Relaxed point defects in Ba2TiO4 (P21/c)

Each is one defect in a periodic cell, named by the atoms that it adds and removes. Nearby atoms may have rearranged, and its site needn't be the most stable one. Unless it was free, the lattice is the bulk crystal's, which may come from another functional.

One O vacancy (Ba16O31Ti8, charge +2), loosely relaxed in r2SCAN:
55
Lattice="6.1478 -7.6818 -0.009 6.1478 7.6818 -0.009 0.6909 0 10.5354" pbc="T T T"
Ti 7.35 -5.31 0.593
O 7.482 3.901 0.737
O 4.204 -1.454 0.777
O 10.333 -1.41 0.757
Ba 7.702 -1.17 0.801
Ti 7.717 2.125 0.845
Ba 1.486 -1.206 0.851
O 6.184 -6.425 1.36
O 6.156 1.304 1.365
O 2.53 2.73 1.736
O 9.131 1.73 1.927
Ba 4.921 3.858 2.076
Ba 4.698 -3.918 2.337
O 6.573 -2.112 3.143
Ba 4.752 -0.105 3.198
Ba 10.796 -0.036 3.189
O 6.503 5.612 3.357
O 9.498 -2.436 3.819
O 3.311 -2.472 3.877
Ba 8.055 -4.99 4.321
Ti 7.911 -1.708 4.337
Ti 1.781 -1.648 4.415
O 2.099 0.126 4.394
O 5.286 2.302 4.401
O 5.384 -5.239 4.504
O 8.111 0.068 4.5
Ba 7.959 2.624 4.487
O 7.566 -2.442 5.981
O 10.99 -0.068 5.982
Ba 4.97 5.053 6.005
O 4.68 -0.131 6.115
Ti 5.003 1.642 6.09
Ti 11.184 1.71 6.138
O 7.642 5.373 6.094
Ba 4.892 -2.691 6.174
O 3.479 2.473 6.631
O 9.593 2.434 6.652
O 6.433 2.066 7.134
O 6.369 -5.565 7.345
Ba 8.291 0.035 7.29
Ba 2.037 0.107 7.298
Ba 8.242 -3.758 8.151
Ba 8.014 3.822 8.419
O 9.945 -1.717 8.573
O 4.276 -2.775 8.764
O 6.736 -1.24 9.131
O 6.781 6.38 9.119
Ti 5.22 5.564 9.649
Ba 5.286 1.207 9.66
Ba 11.387 1.18 9.671
O 8.765 1.41 9.732
O 2.557 1.464 9.722
O 5.446 3.786 9.754
Ti 5.582 -2.368 9.907
O 6.822 -3.825 10.525

One O vacancy (Ba16O31Ti8, charge +1, atomic moments summing to 0.5 μB), loosely relaxed in r2SCAN:
55
Lattice="6.1478 -7.6818 -0.009 6.1478 7.6818 -0.009 0.6909 0 10.5354" pbc="T T T"
Ba 7.615 -1.149 0.707
O 7.54 3.913 0.7
Ti 7.802 -5.564 0.843
O 4.171 -1.376 0.776
O 10.284 -1.405 0.778
Ba 1.486 -1.225 0.808
Ti 7.803 2.141 0.853
O 6.274 1.297 1.404
O 6.269 -6.252 1.474
O 3.06 1.901 1.943
O 9.194 1.798 1.972
Ba 4.965 3.847 2.103
Ba 4.791 -3.837 2.16
O 6.586 -2.059 3.115
Ba 4.68 -0.003 3.18
Ba 10.801 -0.01 3.171
O 6.515 5.67 3.273
O 3.306 -2.48 3.838
O 9.479 -2.508 3.824
Ti 7.914 -1.722 4.337
Ti 1.762 -1.683 4.406
O 5.348 -5.229 4.501
Ba 8.06 -5.056 4.458
O 8.18 0.046 4.517
O 5.389 2.42 4.468
Ba 8.069 2.624 4.506
O 2.062 0.08 4.56
O 7.541 -2.486 5.971
O 4.764 -0.078 5.986
O 10.896 -0.072 5.964
O 7.595 5.248 6.042
Ba 4.853 -2.641 6.096
Ti 5.059 1.691 6.115
Ti 11.205 1.693 6.132
Ba 4.917 5.044 6.061
O 3.526 2.501 6.703
O 9.679 2.489 6.748
O 6.482 -5.668 7.241
O 6.477 2.027 7.21
Ba 8.315 0.004 7.305
Ba 2.179 -0.019 7.353
Ba 8.086 -3.818 8.321
Ba 8.018 3.834 8.432
O 3.799 -1.957 8.598
O 9.875 -1.819 8.59
O 6.695 -1.264 9.067
O 6.697 6.378 9.1
Ti 5.239 -2.154 9.705
Ba 5.355 1.222 9.7
Ba 11.522 1.239 9.716
O 2.641 1.445 9.741
Ti 5.166 5.55 9.677
O 8.833 1.383 9.757
O 5.479 3.784 9.837
O 5.81 -3.867 9.971

One Ba vacancy (Ba15O32Ti8, charge -2), loosely relaxed in r2SCAN:
55
Lattice="6.1478 -7.6818 -0.009 6.1478 7.6818 -0.009 0.6909 0 10.5354" pbc="T T T"
O 7.493 -3.772 0.659
O 10.316 -1.364 0.714
O 7.465 3.912 0.68
Ti 7.809 -5.534 0.83
Ba 1.593 -1.214 0.823
Ba 7.619 -1.211 0.791
O 4.366 -1.435 0.854
Ti 7.785 2.149 0.861
O 6.269 -6.348 1.392
O 6.262 1.327 1.454
O 3.056 1.808 1.976
O 9.194 1.857 1.974
Ba 4.92 -3.848 2.129
Ba 4.916 3.827 2.079
Ba 10.767 0.022 3.138
O 6.557 -2.063 3.219
Ba 4.701 -0.087 3.328
O 6.382 5.741 3.286
O 3.061 -2.482 3.481
O 9.451 -2.427 3.67
Ti 1.699 -1.684 4.349
O 5.353 -5.343 4.438
Ti 7.924 -1.706 4.375
Ba 8.022 -5.039 4.494
O 8.145 0.078 4.529
O 5.452 2.499 4.503
Ba 8.191 2.704 4.53
O 2.091 0.073 4.556
O 10.917 -0.066 5.934
O 7.94 -2.484 6.018
O 4.812 0.026 6.044
Ba 4.819 5.065 6.014
O 7.548 5.165 5.954
Ti 11.217 1.703 6.121
Ti 5.11 1.761 6.16
O 3.537 2.542 6.707
O 9.639 2.333 6.77
O 6.533 -5.765 7.214
Ba 2.305 -0.061 7.313
Ba 8.285 -0.026 7.315
O 6.504 2.072 7.311
Ba 7.983 -3.827 8.365
Ba 8.214 3.879 8.392
O 9.909 -1.84 8.542
O 3.626 -1.638 8.962
O 6.708 6.348 9.036
O 6.723 -1.308 9.093
Ti 5.19 5.53 9.639
Ti 5.202 -2.128 9.705
Ba 5.373 1.205 9.734
Ba 11.513 1.179 9.678
O 2.688 1.417 9.735
O 5.409 -3.918 9.817
O 8.814 1.383 9.768
O 5.491 3.765 9.847

One Ti vacancy (Ba16O32Ti7, charge -4), relaxed in r2SCAN:
55
Lattice="6.1478 -7.6818 -0.009 6.1478 7.6818 -0.009 0.6909 0 10.5354" pbc="T T T"
O 7.489 -3.784 0.719
Ba 1.372 -1.136 0.743
O 4.143 -1.466 0.817
Ba 7.751 -1.171 0.779
O 7.503 3.908 0.777
Ti 7.903 -5.542 0.916
O 10.451 -1.508 0.903
Ti 7.83 2.126 0.881
O 6.304 1.283 1.452
O 6.585 -6.41 1.776
O 3.314 1.829 1.811
Ba 4.903 -3.938 1.958
O 9.188 1.746 2.018
Ba 4.983 3.851 2.177
O 6.543 -2.042 3.197
Ba 4.708 -0.05 3.22
O 6.461 5.727 3.365
Ba 10.893 0.214 3.589
O 3.271 -2.502 3.747
O 9.443 -2.585 3.827
O 5.214 -4.952 4.222
Ti 1.787 -1.688 4.401
Ti 7.918 -1.74 4.355
O 8.13 0.039 4.488
O 2.141 0.072 4.537
O 5.527 2.4 4.506
Ba 7.734 -5.087 4.598
Ba 8.32 2.622 4.6
Ba 4.93 -3.125 5.995
O 7.587 -2.431 6.022
O 4.835 -0.119 6.006
O 7.633 5.273 6.044
Ti 5.134 1.66 6.141
Ba 4.927 5.01 6.103
O 10.688 -0.335 6.156
O 3.661 2.499 6.783
O 9.48 2.687 6.827
O 6.887 -5.46 6.975
Ba 8.208 -0.055 7.263
Ba 2.253 0.057 7.313
O 6.487 1.979 7.312
Ba 11.138 1.282 8.204
Ba 8.082 -3.855 8.477
Ba 8.026 3.878 8.475
O 3.636 -1.698 8.746
O 9.772 -1.703 8.838
O 6.643 6.401 9.011
O 6.658 -1.259 9.137
O 5.432 -3.903 9.572
Ti 5.134 -2.13 9.666
O 8.704 1.418 9.748
Ti 5.167 5.607 9.737
Ba 5.381 1.217 9.804
O 2.677 1.359 9.812
O 5.449 3.817 9.786

One Ti vacancy (Ba16O32Ti7, charge -3, atomic moments summing to 0.8 μB), loosely relaxed in r2SCAN:
55
Lattice="6.1478 -7.6818 -0.009 6.1478 7.6818 -0.009 0.6909 0 10.5354" pbc="T T T"
O 7.489 -3.779 0.725
O 4.136 -1.489 0.812
Ba 7.745 -1.176 0.776
Ba 1.373 -1.134 0.762
O 7.514 3.91 0.751
Ti 7.888 -5.536 0.925
O 10.458 -1.498 0.904
Ti 7.845 2.13 0.86
O 6.321 1.289 1.442
O 6.561 -6.36 1.828
O 3.303 1.824 1.811
Ba 4.896 -3.927 1.963
O 9.201 1.76 2.012
Ba 4.979 3.844 2.164
O 6.528 -2.079 3.229
Ba 4.709 -0.049 3.206
O 6.47 5.715 3.364
Ba 10.868 0.148 3.551
O 9.454 -2.567 3.839
O 3.287 -2.5 3.76
O 5.131 -4.96 4.311
Ti 1.793 -1.691 4.404
Ti 7.916 -1.741 4.364
O 8.134 0.04 4.483
O 2.144 0.069 4.546
O 5.513 2.408 4.502
Ba 8.266 2.63 4.528
Ba 7.772 -5.089 4.603
Ba 4.923 -2.994 6.05
O 7.584 -2.425 6.03
O 4.844 -0.12 6.006
O 7.641 5.261 6.046
Ti 5.131 1.663 6.135
Ba 4.923 5.016 6.105
O 10.691 -0.306 6.175
O 3.649 2.508 6.756
O 9.519 2.638 6.765
O 6.857 -5.439 6.94
Ba 8.21 -0.057 7.269
Ba 2.244 0.055 7.315
O 6.49 1.995 7.295
Ba 11.19 1.269 8.285
Ba 8.086 -3.854 8.474
Ba 8.023 3.875 8.459
O 3.662 -1.736 8.693
O 9.785 -1.71 8.826
O 6.653 6.391 9.012
O 6.66 -1.277 9.134
O 5.441 -3.924 9.604
Ti 5.137 -2.146 9.663
O 8.726 1.431 9.722
Ti 5.174 5.602 9.739
Ba 5.37 1.213 9.81
O 2.647 1.355 9.822
O 5.467 3.814 9.779

One interstitial O atom (Ba16O33Ti8, charge -2), loosely relaxed in r2SCAN:
57
Lattice="6.1478 -7.6818 -0.009 6.1478 7.6818 -0.009 0.6909 0 10.5354" pbc="T T T"
O 7.58 3.99 0.48
O 7.639 -3.754 0.701
Ba 1.565 -1.19 0.717
Ti 7.874 2.242 0.744
Ti 7.891 -5.53 0.812
O 4.269 -1.393 0.785
O 10.454 -1.392 0.753
Ba 7.771 -1.162 0.899
O 6.339 -6.316 1.352
O 6.4 1.484 1.543
O 9.401 1.977 1.673
O 3.162 1.738 1.886
Ba 4.984 -3.825 2.087
Ba 4.895 3.839 2.115
O 8.57 -0.208 3.148
Ba 11.077 -0.052 3.082
O 6.641 5.517 3.15
Ba 4.729 -0.034 3.243
O 6.551 -2.21 3.389
O 9.5 -2.627 3.895
O 3.437 -2.437 3.868
Ba 8.015 2.101 4.203
Ti 7.926 -1.497 4.327
O 5.438 -5.248 4.431
Ti 1.807 -1.766 4.365
O 1.898 0.035 4.417
Ba 8.142 -4.92 4.491
O 5.347 2.408 4.529
O 7.014 -0.049 5.204
O 10.678 -0.024 5.815
Ba 5.146 -2.508 6.036
O 7.858 -2.525 6.046
O 4.383 -0.077 6.046
Ti 11.16 1.716 6.042
Ba 4.782 4.998 6.028
O 7.502 5.302 6.019
Ti 5.079 1.588 6.166
O 9.654 2.561 6.59
O 3.587 2.507 6.731
O 6.407 -5.707 7.217
Ba 2.12 0.007 7.296
Ba 8.327 -0.028 7.403
O 6.386 1.914 7.406
Ba 8.046 3.86 8.272
Ba 8.109 -3.825 8.409
O 3.743 -1.82 8.633
O 9.942 -1.812 8.603
O 6.681 -1.345 9.002
O 6.746 6.344 9.042
Ti 5.201 -2.159 9.663
Ba 11.506 1.216 9.735
O 2.717 1.41 9.707
O 8.783 1.4 9.676
Ti 5.238 5.522 9.66
O 5.578 -3.915 9.79
Ba 5.411 1.187 9.792
O 5.494 3.755 9.839

One interstitial O atom (Ba16O33Ti8, charge -1, atomic moments summing to 0.9 μB), loosely relaxed in r2SCAN:
57
Lattice="6.1478 -7.6818 -0.009 6.1478 7.6818 -0.009 0.6909 0 10.5354" pbc="T T T"
O 7.59 3.971 0.555
O 7.635 -3.754 0.705
O 10.385 -1.388 0.749
Ba 1.58 -1.185 0.75
Ti 7.891 -5.531 0.823
O 4.269 -1.416 0.788
Ti 7.864 2.209 0.751
Ba 7.726 -1.172 0.894
O 6.343 -6.32 1.38
O 6.364 1.451 1.49
O 9.377 1.9 1.702
O 3.154 1.75 1.915
Ba 4.963 -3.851 2.051
Ba 4.911 3.831 2.076
Ba 10.996 -0.037 3.076
Ba 4.77 -0.034 3.227
O 6.587 5.557 3.205
O 8.413 -0.109 3.331
O 6.542 -2.303 3.433
O 9.465 -2.604 3.849
O 3.382 -2.499 3.831
Ba 8.063 2.381 4.263
O 5.407 -5.284 4.427
Ba 8.108 -5.016 4.445
Ti 1.801 -1.748 4.371
Ti 7.932 -1.65 4.37
O 1.984 0.041 4.468
O 5.364 2.466 4.512
O 7.076 0.039 5.018
O 10.679 -0.057 5.823
Ba 5.009 -2.629 6.013
O 4.553 -0.084 6.034
Ti 11.16 1.678 6.046
Ba 4.849 5.018 6.011
O 7.56 5.272 6.023
O 7.754 -2.463 6.071
Ti 5.074 1.646 6.14
O 9.657 2.556 6.588
O 3.559 2.508 6.706
O 6.421 -5.728 7.194
Ba 2.178 0.005 7.313
O 6.412 1.964 7.339
Ba 8.321 -0.012 7.396
Ba 8.066 3.861 8.329
Ba 8.113 -3.839 8.43
O 9.963 -1.824 8.541
O 3.785 -1.812 8.608
O 6.739 -1.32 9.063
O 6.752 6.353 9.062
Ti 5.234 -2.148 9.66
Ba 11.528 1.208 9.716
O 2.724 1.406 9.719
O 8.798 1.413 9.662
Ti 5.226 5.536 9.651
O 5.589 -3.91 9.768
Ba 5.418 1.198 9.777
O 5.517 3.772 9.819

One interstitial Ba atom (Ba17O32Ti8, charge +2), loosely relaxed in r2SCAN:
57
Lattice="6.1478 -7.6818 -0.009 6.1478 7.6818 -0.009 0.6909 0 10.5354" pbc="T T T"
O 7.488 -3.778 0.545
O 10.104 -1.47 0.629
Ba 1.495 -1.249 0.561
Ba 7.378 -1.229 0.665
O 7.377 3.909 0.677
Ti 7.751 -5.532 0.768
O 4.229 -1.452 0.764
Ti 7.655 2.151 0.88
O 6.127 -6.344 1.15
O 6.086 1.427 1.459
Ba 4.85 -3.881 2.03
O 9.043 1.872 2.035
Ba 4.83 3.828 2.027
O 2.709 1.796 2.21
Ba 10.057 -0.27 2.864
O 6.376 -2.01 3.185
Ba 4.68 0.001 3.17
O 6.575 5.814 3.322
Ba 6.762 -6.94 3.491
O 9.257 -2.538 3.79
O 3.315 -2.863 3.857
Ti 1.91 -1.932 4.444
Ti 7.688 -1.764 4.388
O 8.061 -0.014 4.538
Ba 7.995 2.546 4.543
O 5.181 2.532 4.558
O 5.627 -4.977 4.65
O 2.498 -0.233 4.747
Ba 8.533 -4.774 4.88
O 11.143 0.001 5.46
O 7.504 -2.572 6.02
O 5.159 -0.137 5.967
Ba 5.025 5.179 6.037
Ba 4.843 -2.678 6.14
Ti 11.281 1.703 6.094
O 7.639 5.059 6.055
Ti 5.171 1.637 6.175
O 9.71 2.329 6.744
O 3.669 2.266 6.999
O 6.628 2.065 7.14
O 6.495 -5.834 7.302
Ba 8.21 -0.083 7.299
Ba 2.192 -0.073 7.426
O 9.901 -1.877 8.333
Ba 8.04 -3.9 8.433
Ba 8.083 3.772 8.452
O 3.659 -1.828 8.655
O 6.653 -1.442 8.976
O 6.619 6.263 9
Ti 5.134 -2.206 9.645
Ba 5.371 1.179 9.569
Ba 11.312 1.153 9.587
Ti 5.074 5.46 9.558
O 5.363 -3.977 9.76
O 2.782 1.305 9.79
O 8.624 1.321 9.799
O 5.381 3.71 9.797

One interstitial Ba atom (Ba17O32Ti8, charge +1, atomic moments summing to 0.7 μB), loosely relaxed in r2SCAN:
57
Lattice="6.1478 -7.6818 -0.009 6.1478 7.6818 -0.009 0.6909 0 10.5354" pbc="T T T"
O 7.49 -3.773 0.533
O 10.098 -1.481 0.617
Ba 1.481 -1.254 0.589
Ti 7.759 -5.526 0.749
O 4.217 -1.441 0.747
Ba 7.369 -1.227 0.664
O 7.38 3.907 0.682
Ti 7.658 2.148 0.893
O 6.138 -6.333 1.125
O 6.088 1.423 1.472
Ba 4.839 -3.878 2.033
O 9.052 1.873 2.037
Ba 4.814 3.822 2.044
O 2.714 1.791 2.185
Ba 10.038 -0.337 2.896
O 6.355 -2.001 3.148
Ba 4.668 0.005 3.179
O 6.577 5.811 3.317
Ba 6.724 -6.905 3.485
O 3.322 -2.815 3.845
O 9.371 -2.613 3.879
Ti 7.714 -1.729 4.308
Ti 1.904 -1.912 4.45
Ba 8.017 2.553 4.539
O 8.044 0.03 4.624
O 5.22 2.511 4.554
O 5.583 -4.957 4.662
O 2.453 -0.2 4.731
Ba 8.523 -4.762 4.878
O 11.153 0.005 5.495
O 7.566 -2.586 5.988
O 5.107 -0.143 5.989
Ba 4.989 5.16 6.003
Ba 4.91 -2.674 6.123
Ti 11.272 1.707 6.105
O 7.641 5.064 6.056
Ti 5.17 1.633 6.179
O 9.709 2.33 6.769
O 3.68 2.28 7.011
O 6.63 2.037 7.157
O 6.487 -5.815 7.312
Ba 8.211 -0.122 7.27
Ba 2.184 -0.061 7.402
O 9.916 -1.888 8.336
Ba 8.046 -3.894 8.406
Ba 8.085 3.765 8.452
O 3.641 -1.829 8.649
O 6.623 -1.46 8.932
O 6.633 6.279 9.021
Ti 5.116 -2.213 9.633
Ba 11.302 1.146 9.596
Ba 5.384 1.177 9.572
Ti 5.089 5.454 9.558
O 5.342 -3.984 9.767
O 2.79 1.3 9.777
O 8.622 1.314 9.814
O 5.4 3.706 9.8

One interstitial Ti atom (Ba16O32Ti9, charge +4), loosely relaxed in r2SCAN:
57
Lattice="6.1478 -7.6818 -0.009 6.1478 7.6818 -0.009 0.6909 0 10.5354" pbc="T T T"
Ba 1.566 -1.283 0.457
Ba 7.548 -1.2 0.644
O 7.554 -3.819 0.721
O 7.309 3.93 0.742
Ti 7.762 -5.555 0.812
O 4.311 -1.471 0.762
O 10.336 -1.423 0.756
Ti 7.696 2.18 0.826
O 6.145 1.368 1.36
O 6.279 -6.497 1.475
O 9.094 1.905 1.97
Ba 4.826 3.836 2.026
Ba 4.888 -3.87 2.062
O 2.544 1.561 2.371
Ba 10.273 -0.107 3.018
O 6.747 6.558 3.059
Ba 4.826 -0.038 3.169
Ti 1.012 0.726 3.179
O 6.396 -2.177 3.407
O 3.311 -2.512 3.796
O 9.406 -2.458 3.803
O 6.052 -5.857 4.143
Ti 1.89 -1.659 4.383
Ti 7.824 -1.729 4.404
Ba 7.963 2.638 4.443
O 7.979 0.059 4.465
O 5.174 2.52 4.499
O 2.198 0.168 4.608
Ba 8.526 -4.739 4.9
Ti 5.275 -6.08 5.928
O 7.53 5.22 5.877
O 4.807 -0.071 6.002
O 10.883 -0.08 6.01
O 7.687 -2.463 6.083
Ti 5.169 1.682 6.139
Ba 5.031 -2.595 6.204
O 9.959 2.619 6.23
Ba 4.956 5.107 6.322
O 6.706 2.056 7.025
O 3.766 2.43 7.027
O 6.579 -5.684 7.108
Ba 8.362 -0.022 7.267
Ba 2.274 -0.012 7.412
Ba 8.123 3.809 8.349
Ba 8.118 -3.839 8.499
O 3.754 -1.875 8.633
O 9.844 -1.768 8.648
O 6.65 6.197 8.89
O 6.713 -1.417 8.963
Ba 5.432 1.172 9.495
Ba 11.386 1.146 9.568
Ti 5.236 -2.224 9.656
O 8.739 1.457 9.699
Ti 5.144 5.483 9.668
O 5.552 -4 9.821
O 2.719 1.327 9.817
O 5.301 3.701 9.844

One interstitial Ti atom (Ba16O32Ti9, charge +3, atomic moments summing to 0.9 μB), loosely relaxed in r2SCAN:
57
Lattice="6.1478 -7.6818 -0.009 6.1478 7.6818 -0.009 0.6909 0 10.5354" pbc="T T T"
Ba 1.55 -1.27 0.504
O 7.533 -3.816 0.714
O 10.302 -1.445 0.733
Ba 7.542 -1.214 0.657
O 7.316 3.919 0.711
Ti 7.745 -5.568 0.833
O 4.302 -1.464 0.757
Ti 7.695 2.17 0.821
O 6.228 -6.477 1.415
O 6.142 1.356 1.353
O 9.09 1.903 1.968
Ba 4.815 3.821 2.017
Ba 4.888 -3.87 2.061
O 2.594 1.592 2.343
Ba 10.328 -0.115 2.985
O 6.73 6.476 3.074
Ba 4.791 -0.031 3.179
Ti 0.991 0.754 3.22
O 6.414 -2.151 3.384
O 3.322 -2.517 3.81
O 9.425 -2.464 3.8
O 5.98 -5.805 4.183
Ti 7.844 -1.723 4.393
Ti 1.882 -1.635 4.386
Ba 7.983 2.663 4.448
O 8.02 0.063 4.473
O 5.205 2.517 4.496
O 2.267 0.156 4.667
Ba 8.524 -4.781 4.869
O 7.52 5.223 5.893
Ti 5.25 -6.069 5.955
O 4.887 -0.071 6.035
O 10.869 -0.077 6.025
O 7.683 -2.467 6.064
Ti 5.187 1.692 6.144
Ba 5.015 -2.594 6.166
O 9.931 2.624 6.293
Ba 4.95 5.099 6.267
O 6.714 2.071 7.039
O 3.768 2.429 7.018
O 6.572 -5.686 7.126
Ba 8.351 -0.022 7.272
Ba 2.275 -0.015 7.403
Ba 8.125 3.819 8.35
Ba 8.119 -3.855 8.499
O 3.753 -1.863 8.62
O 9.848 -1.792 8.609
O 6.652 6.223 8.909
O 6.716 -1.422 8.972
Ba 5.402 1.168 9.5
Ba 11.408 1.146 9.595
Ti 5.141 5.478 9.644
Ti 5.224 -2.219 9.651
O 8.748 1.442 9.699
O 5.518 -3.995 9.808
O 2.718 1.321 9.818
O 5.333 3.7 9.818

O in place of one Ba atom (Ba15O33Ti8, charge -2), loosely relaxed in r2SCAN:
56
Lattice="6.1478 -7.6818 -0.009 6.1478 7.6818 -0.009 0.6909 0 10.5354" pbc="T T T"
O 7.487 -3.778 0.683
O 10.367 -1.342 0.68
O 7.515 3.903 0.674
Ti 7.85 -5.534 0.847
O 4.535 -1.414 0.833
Ba 7.661 -1.215 0.797
Ba 1.697 -1.231 0.859
Ti 7.841 2.146 0.889
O 6.313 -6.361 1.393
O 6.302 1.343 1.463
O 3.089 1.823 2.005
O 9.218 1.877 2.045
Ba 4.943 -3.843 2.119
Ba 4.968 3.84 2.104
Ba 10.831 0.016 3.132
O 3.046 -2.272 3.199
O 6.546 -2.069 3.247
Ba 4.766 -0.039 3.311
O 6.419 5.717 3.35
O 9.428 -2.376 3.598
Ti 1.792 -1.678 4.331
Ti 7.922 -1.692 4.371
O 5.356 -5.326 4.451
Ba 8.03 -5.031 4.512
O 8.131 0.09 4.549
O 5.499 2.503 4.527
O 2.047 0.076 4.558
Ba 8.249 2.688 4.562
O 10.957 -0.089 5.91
O 2.637 -2.517 5.999
O 8.022 -2.513 5.999
O 4.854 0.024 6.029
Ba 4.723 5.042 5.953
O 7.305 4.995 5.968
Ti 11.259 1.673 6.126
Ti 5.165 1.753 6.179
O 3.582 2.517 6.73
O 9.696 2.254 6.834
O 6.591 -5.779 7.195
Ba 2.387 -0.054 7.346
Ba 8.33 -0.047 7.332
O 6.564 2.041 7.335
Ba 8.034 -3.842 8.386
Ba 8.321 3.864 8.433
O 9.981 -1.871 8.507
O 3.71 -1.588 9.013
O 6.78 6.307 9.022
O 6.822 -1.367 9.055
Ti 5.253 5.509 9.624
Ti 5.291 -2.133 9.697
Ba 5.431 1.195 9.738
Ba 11.574 1.153 9.666
O 2.744 1.443 9.745
O 5.405 -3.935 9.821
O 8.883 1.351 9.811
O 5.498 3.745 9.902

O in place of one Ba atom (Ba15O33Ti8, charge -4), loosely relaxed in r2SCAN:
56
Lattice="6.1478 -7.6818 -0.009 6.1478 7.6818 -0.009 0.6909 0 10.5354" pbc="T T T"
O 10.244 -1.337 0.647
O 7.519 -3.761 0.727
O 7.46 3.97 0.661
Ti 7.887 -5.53 0.842
O 4.5 -1.303 0.847
Ba 1.665 -1.214 0.779
Ti 7.71 2.204 0.847
Ba 7.592 -1.181 0.858
O 6.421 -6.414 1.439
O 6.273 1.514 1.717
O 9.25 1.835 1.776
O 3.172 1.793 1.911
Ba 4.831 3.92 2.088
Ba 4.947 -3.841 2.222
Ba 10.809 0.118 3.146
O 3.031 -2.365 3.329
O 6.497 -2.04 3.259
O 6.356 5.78 3.304
Ba 4.703 -0.018 3.382
O 9.388 -2.233 3.57
Ba 7.93 2.764 4.186
O 5.59 -5.412 4.281
Ti 1.715 -1.621 4.315
Ti 7.873 -1.622 4.374
O 2.171 0.106 4.543
O 7.902 0.172 4.52
Ba 8.005 -5.004 4.603
O 5.266 2.611 4.554
O 10.77 0.05 5.736
O 9.686 3.034 5.808
O 7.54 5.305 5.94
O 8.013 -2.434 5.996
Ba 4.82 5.184 5.96
O 4.806 0.097 6.125
Ti 11.121 1.842 6.124
Ti 5.138 1.837 6.229
O 6.719 -5.595 6.868
O 3.651 2.603 6.923
Ba 2.272 -0.005 7.313
Ba 8.381 0.042 7.311
O 6.615 2.151 7.271
O 10.296 1.685 7.846
Ba 8.677 3.744 8.075
Ba 7.985 -3.814 8.361
O 9.983 -1.899 8.439
O 3.72 -1.59 8.938
O 6.814 -1.367 9.06
O 6.734 6.392 9.084
Ti 5.212 5.519 9.607
Ti 5.276 -2.077 9.731
Ba 5.463 1.261 9.696
O 2.706 1.441 9.726
Ba 11.495 1.155 9.848
O 8.387 1.277 9.841
O 5.421 -3.863 9.891
O 5.391 3.764 9.964

O in place of one Ba atom (Ba15O33Ti8, charge -1, atomic moments summing to 0.9 μB), loosely relaxed in r2SCAN:
56
Lattice="6.1478 -7.6818 -0.009 6.1478 7.6818 -0.009 0.6909 0 10.5354" pbc="T T T"
O 7.501 -3.776 0.668
O 10.397 -1.362 0.672
O 7.532 3.909 0.707
Ti 7.854 -5.531 0.847
O 4.491 -1.414 0.845
Ba 1.671 -1.21 0.829
Ba 7.679 -1.224 0.806
Ti 7.839 2.14 0.896
O 6.321 -6.361 1.402
O 6.31 1.342 1.488
O 3.097 1.827 2.001
O 9.231 1.859 2.03
Ba 4.962 -3.854 2.103
Ba 4.963 3.835 2.083
Ba 10.825 0.019 3.125
O 6.547 -2.072 3.233
O 3.055 -2.329 3.256
Ba 4.773 -0.039 3.305
O 6.428 5.716 3.358
O 9.436 -2.37 3.589
Ti 1.79 -1.658 4.321
O 5.352 -5.334 4.448
Ti 7.921 -1.696 4.357
Ba 8.019 -5.018 4.484
O 2.06 0.082 4.548
O 8.134 0.084 4.547
O 5.51 2.533 4.542
Ba 8.233 2.629 4.502
O 10.975 -0.091 5.92
O 2.615 -2.495 6.035
O 8.022 -2.512 5.989
O 4.833 0.027 6.017
Ba 4.667 5.032 5.969
O 7.329 5.023 6
Ti 11.256 1.682 6.123
Ti 5.163 1.756 6.179
O 3.583 2.52 6.724
O 9.675 2.266 6.797
O 6.579 -5.77 7.202
Ba 8.329 -0.046 7.336
O 6.558 2.021 7.343
Ba 2.392 0.007 7.372
Ba 8.011 -3.837 8.38
O 9.974 -1.906 8.519
Ba 8.322 3.826 8.48
O 3.684 -1.595 9.003
O 6.775 6.332 8.99
O 6.798 -1.354 9.073
Ti 5.274 5.504 9.61
Ti 5.264 -2.127 9.704
Ba 11.576 1.156 9.683
O 2.747 1.44 9.748
O 5.395 -3.929 9.814
Ba 5.442 1.189 9.758
O 8.874 1.357 9.813
O 5.606 3.748 9.872

O in place of one Ba atom (Ba15O33Ti8, charge -3, atomic moments summing to 0.9 μB), relaxed in r2SCAN:
56
Lattice="6.1478 -7.6818 -0.009 6.1478 7.6818 -0.009 0.6909 0 10.5354" pbc="T T T"
O 7.487 3.971 0.599
O 7.585 -3.739 0.707
O 10.295 -1.32 0.669
Ti 7.867 -5.515 0.834
O 4.464 -1.33 0.843
Ba 1.649 -1.195 0.791
Ba 7.613 -1.165 0.821
Ti 7.738 2.207 0.846
O 6.353 -6.342 1.428
O 6.282 1.518 1.693
O 9.262 1.861 1.804
O 3.141 1.788 1.914
Ba 4.832 3.914 2.056
Ba 4.962 -3.812 2.168
Ba 10.799 0.1 3.148
O 6.532 -2.015 3.233
O 6.37 5.763 3.277
O 3.044 -2.426 3.4
Ba 4.688 -0.037 3.352
O 9.426 -2.297 3.609
Ba 7.93 2.743 4.184
Ti 1.705 -1.639 4.321
O 5.49 -5.326 4.362
Ti 7.907 -1.629 4.363
O 2.135 0.104 4.516
O 8.065 0.161 4.488
O 5.301 2.582 4.529
Ba 8.034 -4.999 4.576
O 10.938 0.02 5.811
O 7.533 5.264 5.939
O 8 -2.417 5.998
O 9.536 2.76 6.045
Ba 4.821 5.139 5.976
O 4.805 0.071 6.07
Ti 11.231 1.791 6.105
Ti 5.107 1.811 6.201
O 3.588 2.588 6.824
O 6.734 -5.65 6.925
Ba 2.3 -0.02 7.299
Ba 8.354 0.079 7.287
O 6.536 2.124 7.301
O 10.217 1.898 7.805
Ba 8.391 3.857 8.227
Ba 8.014 -3.787 8.365
O 9.966 -1.825 8.472
O 3.69 -1.618 8.949
O 6.74 6.393 9.05
O 6.783 -1.316 9.054
Ti 5.215 5.553 9.607
Ti 5.266 -2.085 9.715
Ba 5.447 1.245 9.736
O 2.7 1.441 9.728
Ba 11.492 1.192 9.795
O 8.475 1.274 9.844
O 5.509 -3.862 9.891
O 5.447 3.79 9.881
